Relaxed point defects in Si18C20N4Al5P (Pm)

Each is one defect in a periodic cell, named by the atoms that it adds and removes. Nearby atoms may have rearranged, and its site needn't be the most stable one. Unless it was free, the lattice is the bulk crystal's, which may come from another functional.

One interstitial N atom (Al20C80N17P4Si72, charge -3), relaxed in r2SCAN:
193
Lattice="10.6704 -6.1731 -0.0008 10.6704 6.1731 -0.0008 -0.0091 0 15.1187" pbc="T T T"
Si 10.678 -3.087 0.005
Si 5.33 0.009 0.003
Si 16.001 -0.01 0.002
C 13.303 -1.486 1.82
C 2.632 1.486 1.82
C 5.394 3.086 1.824
C 8 -4.629 1.872
C 10.683 -3.087 1.887
C 8 -1.545 1.873
C 18.68 -1.537 1.877
C 5.328 0.016 1.89
C 10.662 0.001 1.882
C 15.998 -0.017 1.89
C 21.333 -0.002 1.88
C 8.009 1.536 1.878
C 13.341 1.553 1.878
C 10.666 3.086 1.877
C 16.002 3.086 1.871
C 13.341 4.619 1.878
Si 9.785 -4.612 2.487
Si 7.106 -3.087 2.474
Si 9.785 -1.563 2.487
Si 4.458 -1.526 2.486
Si 1.788 0.004 2.468
Si 7.098 -0.003 2.49
Si 12.457 -0.005 2.468
Si 17.768 0.002 2.489
Si 9.777 1.536 2.486
Si 15.128 1.525 2.486
Si 7.102 3.086 2.462
Si 12.45 3.086 2.48
Si 9.777 4.636 2.485
Si 12.566 -3.087 2.622
Si 15.047 -1.658 2.624
Si 4.376 1.657 2.625
N 14.205 -3.089 3.556
N 1.808 0.021 4.244
N 12.479 -0.023 4.243
N 7.075 3.086 4.233
N 9.725 -4.653 4.263
N 7.095 -3.087 4.257
N 4.451 -1.594 4.264
N 9.725 -1.521 4.263
N 7.171 -0.031 4.268
N 17.842 0.029 4.267
N 9.78 1.543 4.26
N 15.121 1.592 4.264
N 12.431 3.086 4.252
N 9.78 4.629 4.26
N 12.106 -3.086 4.355
N 15.277 -1.276 4.358
N 4.608 1.274 4.359
Al 13.407 -4.483 4.852
Al 15.844 -3.087 4.854
Al 13.406 -1.692 4.853
Al 2.672 -1.531 4.946
Al 0.034 0.022 4.941
Al 10.704 -0.023 4.94
Al 13.343 1.529 4.945
Al 7.974 1.564 4.945
Al 7.974 4.607 4.945
Al 7.997 -4.618 4.973
Al 10.485 -3.087 5.023
Al 7.997 -1.556 4.973
Al 5.427 -0.134 5.023
Al 16.097 0.132 5.022
Al 10.655 3.086 4.956
Al 15.988 3.086 4.969
C 7.99 -4.507 6.945
C 13.333 -4.507 6.891
C 15.904 -3.087 6.929
C 7.99 -1.667 6.945
C 13.332 -1.666 6.892
C 0.111 0.002 6.879
C 5.469 -0.035 6.941
C 10.781 -0.003 6.878
C 16.139 0.034 6.94
C 7.99 1.659 6.916
C 13.328 1.657 6.917
C 7.99 4.513 6.917
C 13.328 4.515 6.916
C 10.542 -3.087 6.999
C 10.577 3.086 6.954
C 15.919 3.086 6.974
Si 11.567 -4.624 7.509
P 8.848 -3.087 7.549
P 14.189 -3.087 7.49
Si 11.567 -1.55 7.509
Si 16.883 -1.548 7.514
Al 3.583 0.012 7.516
Al 8.917 0.003 7.531
Al 14.253 -0.013 7.515
Al 19.588 -0.003 7.53
Si 6.213 1.547 7.515
Si 11.557 1.539 7.519
P 8.851 3.086 7.501
P 14.189 3.086 7.506
Si 11.558 4.633 7.519
Si 6.23 -1.556 7.571
Si 16.9 1.556 7.57
C 11.553 -4.632 9.431
C 8.871 -3.087 9.4
C 14.214 -3.087 9.371
C 11.553 -1.541 9.431
C 16.887 -1.544 9.435
C 6.216 1.544 9.436
C 11.552 1.541 9.434
C 8.878 3.087 9.371
C 14.212 3.086 9.372
C 11.552 4.632 9.434
C 6.222 -1.552 9.467
C 3.548 0 9.514
C 8.884 0.001 9.519
C 14.219 0 9.514
C 19.555 -0.001 9.518
C 16.893 1.552 9.466
Si 12.432 -3.086 10.04
Si 15.107 -1.531 10.048
Si 4.436 1.531 10.049
Si 9.773 1.529 10.05
Si 7.091 3.087 10.045
Si 12.427 3.087 10.042
Si 9.773 4.644 10.05
Si 9.775 -4.646 10.055
Si 7.095 -3.086 10.081
Si 4.437 -1.527 10.054
Si 9.775 -1.527 10.054
Si 1.781 0.003 10.061
Si 7.114 0.002 10.066
Si 12.452 -0.002 10.061
Si 17.785 -0.002 10.065
Si 15.107 1.528 10.054
C 9.773 -4.617 11.962
C 7.116 -3.086 11.977
C 12.45 -3.086 11.951
C 4.438 -1.557 11.962
C 9.774 -1.555 11.962
C 15.11 -1.555 11.96
C 1.759 0.001 11.973
C 7.095 0 11.973
C 12.429 0 11.973
C 17.765 0 11.972
C 4.439 1.557 11.96
C 9.774 1.558 11.964
C 15.108 1.558 11.962
C 7.115 3.087 11.956
C 12.449 3.087 11.954
C 9.774 4.616 11.964
Si 11.548 -4.624 12.579
Si 8.889 -3.086 12.593
Si 14.222 -3.086 12.59
Si 6.214 -1.544 12.586
Si 11.549 -1.549 12.579
Si 16.885 -1.543 12.579
Si 3.549 0 12.567
Si 8.88 -0.001 12.566
Si 14.22 0.001 12.567
Si 19.551 0.001 12.565
Si 6.214 1.543 12.58
Si 11.552 1.544 12.578
Si 16.884 1.544 12.585
Si 8.884 3.087 12.585
Si 14.222 3.087 12.583
Si 11.552 4.629 12.578
C 11.544 -4.626 14.467
C 8.886 -3.086 14.482
C 14.215 -3.086 14.477
C 6.212 -1.541 14.479
C 11.545 -1.547 14.467
C 16.887 -1.542 14.468
C 3.553 -0.004 14.462
C 8.884 -0.002 14.47
C 14.223 0.004 14.462
C 19.554 0.002 14.47
C 6.216 1.541 14.468
C 11.551 1.544 14.48
C 16.882 1.541 14.478
C 8.88 3.086 14.483
C 14.218 3.086 14.477
C 11.551 4.629 14.48
Si 10.661 -6.166 15.095
Si 7.991 -4.627 15.094
Si 5.328 -3.087 15.096
Si 2.666 -1.54 15.096
Si 7.99 -1.547 15.094
Si 13.323 -1.535 15.099
Si 18.658 -1.539 15.095
Si 10.661 -0.008 15.096
Si 2.653 1.534 15.099
Si 7.987 1.538 15.096
Si 13.335 1.539 15.095
Si 5.332 3.086 15.102
Si 10.66 3.087 15.097

One interstitial N atom (Al20C80N17P4Si72, charge -2, atomic moments summing to 0.8 μB), loosely relaxed in r2SCAN:
193
Lattice="10.6704 -6.1731 -0.0008 10.6704 6.1731 -0.0008 -0.0091 0 15.1187" pbc="T T T"
Si 15.995 -3.087 -0.002
C 13.33 -1.509 1.848
C 2.657 1.508 1.846
C 8.005 -4.625 1.868
C 5.336 -3.087 1.867
C 10.678 -3.087 1.859
C 8.005 -1.548 1.867
C -0.002 0 1.884
C 5.342 -0.005 1.868
C 10.668 -0.001 1.884
C 16.013 0.006 1.867
C 8.002 1.542 1.881
C 13.342 1.55 1.876
C 5.334 3.087 1.888
C 10.667 3.086 1.876
C 8.002 4.631 1.88
C 13.342 4.623 1.876
Si 9.787 -4.61 2.484
Si 7.11 -3.087 2.473
Si 9.787 -1.564 2.485
Si 4.457 -1.539 2.483
Si 1.789 0.006 2.475
Si 7.115 -0.009 2.489
Si 12.46 -0.006 2.476
Si 17.786 0.008 2.488
Si 9.779 1.539 2.487
Si 15.127 1.539 2.482
Si 7.097 3.086 2.486
Si 12.449 3.086 2.478
Si 9.779 4.633 2.487
Si 12.51 -3.086 2.579
Si 15.099 -1.549 2.561
Si 4.424 1.552 2.566
N 13.997 -3.104 3.858
N 1.814 0.014 4.249
N 12.485 -0.013 4.249
N 7.092 3.086 4.248
N 12.435 3.087 4.25
N 9.728 -4.65 4.261
N 7.095 -3.088 4.254
N 12.044 -3.064 4.271
N 4.454 -1.584 4.259
N 9.725 -1.523 4.262
N 15.318 -1.311 4.286
N 7.183 -0.032 4.263
N 17.852 0.03 4.262
N 4.658 1.306 4.29
N 9.787 1.542 4.26
N 15.124 1.582 4.258
N 9.787 4.63 4.26
Al 13.414 -4.551 4.89
Al 15.872 -3.087 4.878
Al 13.407 -1.633 4.884
Al 0.032 0.021 4.946
Al 10.702 -0.023 4.945
Al 7.997 -4.617 4.973
Al 10.469 -3.087 5.039
Al 7.996 -1.559 4.974
Al 2.675 -1.542 4.952
Al 5.436 -0.117 5.004
Al 16.102 0.112 5.001
Al 13.345 1.541 4.952
Al 7.987 1.561 4.952
Al 10.658 3.086 4.958
Al 15.991 3.085 4.969
Al 7.987 4.611 4.952
C 7.989 -4.507 6.942
C 13.328 -4.512 6.894
C 15.902 -3.087 6.928
C 7.989 -1.667 6.943
C 13.329 -1.663 6.893
C 0.11 0.001 6.88
C 5.464 -0.029 6.924
C 10.78 -0.002 6.879
C 16.134 0.026 6.921
C 7.991 1.658 6.92
C 13.327 1.659 6.918
C 7.99 4.514 6.92
C 13.327 4.513 6.918
C 10.545 -3.088 7.002
C 10.576 3.086 6.955
C 15.916 3.086 6.97
Si 11.563 -4.628 7.516
P 14.188 -3.087 7.491
Si 11.564 -1.547 7.515
Si 16.885 -1.548 7.515
Al 3.583 0.007 7.522
Al 8.917 0.002 7.535
Al 14.253 -0.008 7.521
Al 19.587 -0.002 7.534
Si 6.214 1.546 7.516
Si 11.556 1.54 7.523
P 8.852 3.086 7.505
P 14.189 3.086 7.51
Si 11.557 4.632 7.523
P 8.846 -3.087 7.551
Si 6.227 -1.554 7.564
Si 16.896 1.552 7.562
C 11.553 -4.632 9.433
C 8.87 -3.087 9.399
C 14.213 -3.087 9.368
C 11.552 -1.541 9.433
C 16.885 -1.544 9.433
C 6.215 1.544 9.434
C 11.551 1.541 9.435
C 8.877 3.086 9.373
C 14.212 3.086 9.373
C 11.551 4.632 9.435
C 6.219 -1.549 9.461
C 3.548 0 9.516
C 8.883 0 9.522
C 14.219 -0.001 9.515
C 19.553 -0.001 9.521
C 16.89 1.548 9.46
Si 12.431 -3.086 10.041
Si 15.106 -1.531 10.048
Si 4.436 1.531 10.05
Si 7.09 3.087 10.045
Si 12.427 3.087 10.042
Si 9.775 -4.646 10.056
Si 7.093 -3.086 10.072
Si 4.436 -1.528 10.054
Si 9.775 -1.527 10.056
Si 1.781 0.002 10.062
Si 7.113 0.003 10.067
Si 12.451 -0.002 10.061
Si 17.783 -0.003 10.066
Si 9.772 1.529 10.051
Si 15.106 1.527 10.053
Si 9.772 4.644 10.051
C 9.774 -4.618 11.964
C 7.115 -3.086 11.967
C 12.449 -3.086 11.953
C 4.437 -1.557 11.962
C 9.774 -1.554 11.964
C 15.108 -1.556 11.962
C 1.758 0 11.973
C 7.093 0.003 11.977
C 12.429 0.001 11.972
C 17.764 -0.002 11.976
C 4.438 1.558 11.964
C 9.774 1.558 11.965
C 15.108 1.558 11.962
C 7.114 3.087 11.957
C 12.448 3.087 11.954
C 9.774 4.616 11.964
Si 11.55 -4.626 12.577
Si 8.888 -3.086 12.584
Si 14.22 -3.086 12.588
Si 6.215 -1.545 12.577
Si 11.551 -1.547 12.577
Si 16.883 -1.548 12.581
Si 3.547 -0.001 12.564
Si 8.881 0.001 12.566
Si 14.217 0.001 12.563
Si 19.551 0 12.564
Si 6.212 1.548 12.582
Si 11.551 1.545 12.576
Si 16.885 1.546 12.576
Si 8.885 3.087 12.584
Si 14.221 3.087 12.58
Si 11.551 4.628 12.576
C 11.548 -4.628 14.471
C 8.883 -3.086 14.472
C 14.212 -3.086 14.482
C 6.216 -1.545 14.471
C 11.549 -1.545 14.472
C 16.883 -1.548 14.481
C 3.553 -0.004 14.464
C 8.884 0.001 14.473
C 14.223 0.004 14.464
C 19.553 -0.001 14.472
C 6.212 1.548 14.482
C 11.551 1.545 14.48
C 16.886 1.546 14.47
C 8.88 3.086 14.483
C 14.218 3.086 14.476
C 11.551 4.628 14.48
Si 10.662 -6.168 15.093
Si 7.994 -4.626 15.087
Si 5.329 -3.086 15.088
Si 10.662 -3.087 15.103
Si 2.664 -1.541 15.091
Si 7.994 -1.547 15.087
Si 13.327 -1.535 15.099
Si 18.659 -1.542 15.095
Si 5.326 -0.001 15.099
Si 10.663 -0.005 15.094
Si 15.998 0.002 15.098
Si 2.656 1.535 15.099
Si 7.989 1.541 15.096
Si 13.334 1.541 15.091
Si 10.66 3.087 15.094

One interstitial C atom (Al20C81N16P4Si72, charge +4), loosely relaxed in r2SCAN:
193
Lattice="10.6704 -6.1731 -0.0008 10.6704 6.1731 -0.0008 -0.0091 0 15.1187" pbc="T T T"
C 16.018 3.072 1.85
C 8.012 -4.631 1.872
C 13.336 -4.616 1.871
C 10.666 -3.077 1.876
C 16.002 -3.081 1.869
C 2.673 -1.54 1.879
C 8.01 -1.543 1.87
C 13.339 -1.533 1.872
C 0.006 0.004 1.882
C 5.347 0.007 1.884
C 10.675 0.009 1.88
C 16.013 0 1.874
C 8.008 1.551 1.873
C 13.341 1.551 1.876
C 10.668 3.091 1.881
C 8.005 4.631 1.875
Si 4.468 -1.565 2.413
Si 7.144 0.003 2.449
Si 9.787 -4.623 2.472
Si 7.122 -3.091 2.456
Si 12.441 -3.069 2.464
Si 9.787 -1.533 2.473
Si 15.115 -1.537 2.47
Si 1.786 0.014 2.456
Si 12.456 0.008 2.476
Si 17.794 0.002 2.473
Si 9.784 1.549 2.476
Si 15.122 1.538 2.463
Si 4.439 1.56 2.45
Si 7.108 3.092 2.465
Si 12.443 3.086 2.46
Si 9.78 4.635 2.473
N 7.121 -3.092 4.238
N 12.431 -3.065 4.241
N 4.492 -1.577 4.191
N 15.123 1.538 4.25
N 7.092 3.087 4.246
N 9.798 -4.625 4.259
N 9.786 -1.527 4.256
N 15.113 -1.542 4.251
N 1.809 0.013 4.255
N 7.155 0.001 4.253
N 12.47 0.019 4.26
N 17.809 0.002 4.256
N 4.436 1.547 4.254
N 9.781 1.558 4.262
N 12.439 3.103 4.265
N 9.781 4.638 4.262
Al 5.365 -0.002 4.704
Al 2.708 -1.543 4.785
Al 8.019 -4.624 4.939
Al 13.319 -4.584 4.931
Al 10.657 -3.066 4.939
Al 15.988 -3.072 4.938
Al 8.019 -1.566 4.934
Al 13.336 -1.537 4.947
Al 0.019 0.002 4.913
Al 10.69 0.016 4.948
Al 16.027 -0.008 4.938
Al 8.006 1.571 4.94
Al 13.349 1.561 4.938
Al 16.032 3.045 4.924
Al 10.65 3.097 4.94
Al 7.994 4.618 4.944
C 3.22 -1.514 6.768
C 4.33 -0.756 6.76
C 5.423 -0.049 6.833
C 8.032 -4.525 6.911
C 13.229 -4.407 6.893
C 15.872 -3.106 6.941
C 10.54 -3.027 6.944
C 7.993 -1.652 6.907
C 13.314 -1.616 6.915
C 0.162 0.026 6.881
C 10.779 0.041 6.881
C 16.116 -0.024 6.872
C 7.943 1.634 6.914
C 13.328 1.736 6.913
C 7.979 4.502 6.916
C 16.009 2.987 6.955
C 10.551 3.086 6.952
Si 11.468 -4.51 7.546
P 8.855 -3.086 7.524
P 14.158 -3.035 7.526
Si 16.876 -1.553 7.537
Si 11.548 -1.497 7.539
Al 8.921 0.006 7.549
Al 14.261 0.015 7.545
Si 16.947 1.459 7.546
P 8.797 3.069 7.525
Si 6.323 -1.735 7.611
Al 19.535 -0.009 7.562
Si 6.211 1.622 7.573
Si 11.557 1.559 7.555
P 14.332 2.982 7.561
Si 11.183 4.656 7.676
Al 2.865 0.174 7.841
C 11.534 -4.622 9.442
C 8.87 -3.085 9.371
C 14.192 -3.077 9.371
C 16.872 -1.554 9.434
C 6.2 -1.544 9.441
C 11.539 -1.53 9.436
C 6.176 1.514 9.431
C 11.545 1.548 9.438
C 16.894 1.524 9.441
C 8.854 3.071 9.372
C 14.22 3.097 9.366
C 8.872 -0.001 9.516
C 14.21 0.009 9.513
C 19.547 -0.008 9.524
C 11.546 4.635 9.463
C 3.489 0.003 9.598
Si 9.749 -4.643 10.076
Si 7.096 -3.11 10.072
Si 12.411 -3.062 10.067
Si 4.423 -1.528 10.078
Si 9.765 -1.523 10.065
Si 15.095 -1.521 10.064
Si 7.116 -0.003 10.078
Si 12.444 0.003 10.078
Si 17.773 -0.017 10.086
Si 4.407 1.549 10.08
Si 9.764 1.52 10.067
Si 15.119 1.507 10.072
Si 7.069 3.082 10.061
Si 12.427 3.065 10.061
Si 9.713 4.631 10.098
Si 1.718 0.02 10.182
C 9.762 -4.616 11.97
C 7.107 -3.085 11.959
C 12.439 -3.082 11.962
C 9.767 -1.554 11.964
C 15.101 -1.552 11.963
C 4.431 -1.55 11.964
C 1.731 0.005 12.029
C 7.084 0 11.97
C 12.424 0.005 11.975
C 17.76 -0.008 11.977
C 4.426 1.561 11.969
C 9.769 1.556 11.963
C 15.107 1.56 11.963
C 7.103 3.079 11.953
C 12.448 3.093 11.951
C 9.766 4.61 11.977
Si 11.531 -4.609 12.602
Si 8.881 -3.081 12.586
Si 14.211 -3.078 12.587
Si 6.211 -1.544 12.579
Si 11.542 -1.538 12.581
Si 16.876 -1.549 12.579
Si 3.54 0.006 12.581
Si 8.877 0 12.565
Si 14.209 0.002 12.567
Si 19.542 0.001 12.575
Si 6.206 1.544 12.58
Si 11.545 1.546 12.578
Si 16.884 1.541 12.577
Si 8.875 3.075 12.588
Si 14.219 3.088 12.584
Si 11.538 4.617 12.6
C 11.543 -4.618 14.49
C 8.878 -3.084 14.478
C 14.212 -3.08 14.48
C 6.214 -1.543 14.476
C 11.547 -1.539 14.479
C 16.884 -1.546 14.476
C 3.547 0.004 14.481
C 8.882 0.004 14.47
C 14.219 0.005 14.471
C 19.555 -0.001 14.475
C 6.213 1.548 14.476
C 16.889 1.542 14.47
C 11.548 1.551 14.477
C 8.878 3.087 14.481
C 14.216 3.089 14.476
C 11.546 4.626 14.488
Si 10.659 -6.17 15.085
Si 7.996 -4.629 15.081
Si 13.325 -4.621 15.079
Si 10.654 -3.076 15.089
Si 15.991 -3.083 15.079
Si 2.657 -1.543 15.079
Si 7.995 -1.54 15.077
Si 13.325 -1.534 15.082
Si 18.662 -1.543 15.082
Si 5.33 0.005 15.076
Si 10.66 0.005 15.082
Si 15.997 0 15.078
Si 7.993 1.544 15.079
Si 13.327 1.546 15.08
Si 10.656 3.086 15.089
Si 16 3.08 15.068

One interstitial C atom (Al20C81N16P4Si72, charge -2), loosely relaxed in r2SCAN:
193
Lattice="10.6704 -6.1731 -0.0008 10.6704 6.1731 -0.0008 -0.0091 0 15.1187" pbc="T T T"
C 20.83 0.004 1.529
C 5.341 -3.086 1.879
C 10.68 -3.111 1.885
C 16.011 -3.071 1.877
C 2.763 -1.55 1.891
C 18.606 -1.565 1.897
C 8.016 -1.544 1.892
C 13.331 -1.549 1.894
C 5.376 0.007 1.9
C 10.678 0.007 1.888
C 15.986 0.008 1.887
C 2.766 1.566 1.89
C 8.015 1.559 1.891
C 13.331 1.565 1.895
C 18.608 1.579 1.898
C 10.68 3.125 1.887
Si 9.766 -4.669 2.494
Si 7.094 -3.086 2.493
Si 12.449 -3.127 2.502
Si 4.504 -1.558 2.495
Si 9.799 -1.558 2.49
Si 15.112 -1.54 2.488
Si 7.152 0.007 2.497
Si 12.459 0.007 2.493
Si 17.774 0.007 2.492
Si 4.504 1.574 2.494
Si 9.799 1.571 2.49
Si 15.113 1.555 2.489
Si 7.093 3.099 2.493
Si 12.448 3.141 2.503
Si 9.761 4.682 2.493
C 0.397 0.014 2.69
Si 2.091 0.009 2.673
N 9.684 -4.548 4.292
N 7.084 -3.07 4.267
N 12.443 -3.101 4.278
N 4.509 -1.563 4.271
N 9.794 -1.531 4.265
N 15.111 -1.537 4.27
N 7.158 0.007 4.273
N 12.472 0.008 4.273
N 17.777 0.007 4.278
N 9.794 1.545 4.266
N 4.51 1.578 4.27
N 15.111 1.552 4.27
N 7.085 3.084 4.266
N 12.442 3.115 4.279
N 9.684 4.562 4.29
N 2.109 0.007 4.447
Al 0.092 0.007 4.703
Al 7.978 -4.606 4.985
Al 13.425 -4.574 5.043
Al 10.64 -3.1 4.968
Al 16.009 -3.065 4.982
Al 2.754 -1.584 5.044
Al 8.013 -1.559 4.967
Al 13.331 -1.555 4.973
Al 18.649 -1.553 4.984
Al 5.37 0.007 4.962
Al 10.687 0.007 4.964
Al 16.011 0.007 4.97
Al 8.013 1.573 4.967
Al 13.331 1.571 4.974
Al 10.639 3.114 4.969
Al 16.009 3.08 4.983
C 0.132 0.008 6.784
C 7.98 -4.506 6.946
C 7.992 -1.653 6.932
C 13.327 -1.649 6.939
C 5.451 0.008 6.894
C 10.782 0.007 6.894
C 16.112 0.007 6.9
C 7.992 1.668 6.932
C 13.326 1.663 6.94
C 7.98 4.521 6.946
C 13.35 -4.487 6.979
C 10.576 -3.077 6.965
C 15.912 -3.072 6.976
C 10.576 3.091 6.966
C 15.912 3.087 6.977
C 13.349 4.502 6.98
Si 11.557 -4.637 7.506
P 8.854 -3.083 7.52
P 14.196 -3.067 7.546
Si 6.223 -1.538 7.542
Si 11.552 -1.539 7.54
Si 16.891 -1.534 7.549
Al 8.917 0.008 7.544
Al 19.618 0.008 7.5
Si 16.891 1.549 7.549
Si 6.222 1.553 7.542
Si 11.552 1.553 7.541
P 8.854 3.098 7.52
P 14.196 3.082 7.546
Si 11.557 4.652 7.506
Al 3.588 0.008 7.556
Al 14.25 0.008 7.551
C 11.551 -4.629 9.428
C 8.878 -3.078 9.382
C 14.22 -3.069 9.397
C 11.549 -1.533 9.447
C 16.88 -1.536 9.448
C 11.549 1.548 9.448
C 16.88 1.551 9.449
C 8.878 3.093 9.381
C 14.219 3.085 9.397
C 11.551 4.644 9.427
C 6.217 -1.535 9.452
C 3.556 0.008 9.537
C 8.883 0.007 9.531
C 14.217 0.008 9.535
C 19.557 0.008 9.504
C 6.217 1.55 9.451
Si 9.775 -4.638 10.048
Si 12.427 -3.08 10.045
Si 12.427 3.096 10.045
Si 9.775 4.654 10.047
Si 7.094 -3.081 10.058
Si 4.439 -1.523 10.07
Si 9.771 -1.523 10.065
Si 15.106 -1.517 10.074
Si 1.781 0.008 10.063
Si 7.115 0.008 10.078
Si 12.448 0.007 10.078
Si 17.78 0.008 10.051
Si 4.439 1.539 10.07
Si 9.771 1.538 10.064
Si 15.106 1.533 10.074
Si 7.094 3.097 10.057
C 12.45 -3.076 11.949
C 17.739 0.008 11.943
C 12.45 3.092 11.95
C 9.774 -4.611 11.956
C 7.113 -3.081 11.967
C 9.771 -1.551 11.976
C 4.441 -1.55 11.98
C 15.102 -1.547 11.979
C 1.764 0.008 11.971
C 7.093 0.008 11.989
C 12.423 0.008 11.987
C 4.441 1.567 11.979
C 9.771 1.566 11.976
C 15.102 1.563 11.98
C 7.114 3.098 11.967
C 9.774 4.626 11.955
Si 19.515 0.007 12.522
Si 11.558 -4.616 12.567
Si 8.887 -3.088 12.594
Si 14.216 -3.078 12.594
Si 6.217 -1.541 12.591
Si 11.548 -1.542 12.587
Si 16.88 -1.533 12.582
Si 3.548 0.009 12.576
Si 8.882 0.008 12.578
Si 14.209 0.008 12.582
Si 16.88 1.549 12.583
Si 6.217 1.557 12.591
Si 11.549 1.558 12.587
Si 8.887 3.103 12.594
Si 14.217 3.094 12.594
Si 11.558 4.631 12.566
C 19.484 0.007 14.373
C 11.566 -4.624 14.456
C 8.883 -3.091 14.493
C 14.211 -3.084 14.49
C 6.221 -1.541 14.493
C 11.545 -1.546 14.488
C 16.875 -1.536 14.48
C 3.564 0.007 14.483
C 8.886 0.008 14.486
C 14.207 0.008 14.49
C 6.222 1.558 14.493
C 11.546 1.562 14.488
C 16.875 1.552 14.481
C 8.883 3.106 14.493
C 14.211 3.099 14.49
C 11.567 4.637 14.456
Si 21.261 0.006 14.956
Si 5.321 -3.084 15.102
Si 10.662 -3.107 15.109
Si 15.991 -3.072 15.1
Si 2.665 -1.52 15.111
Si 8.003 -1.545 15.106
Si 13.322 -1.543 15.104
Si 18.658 -1.522 15.11
Si 5.339 0.008 15.107
Si 10.666 0.008 15.098
Si 15.989 0.007 15.099
Si 2.665 1.535 15.11
Si 18.658 1.536 15.111
Si 8.003 1.56 15.105
Si 13.322 1.559 15.105
Si 10.662 3.122 15.11
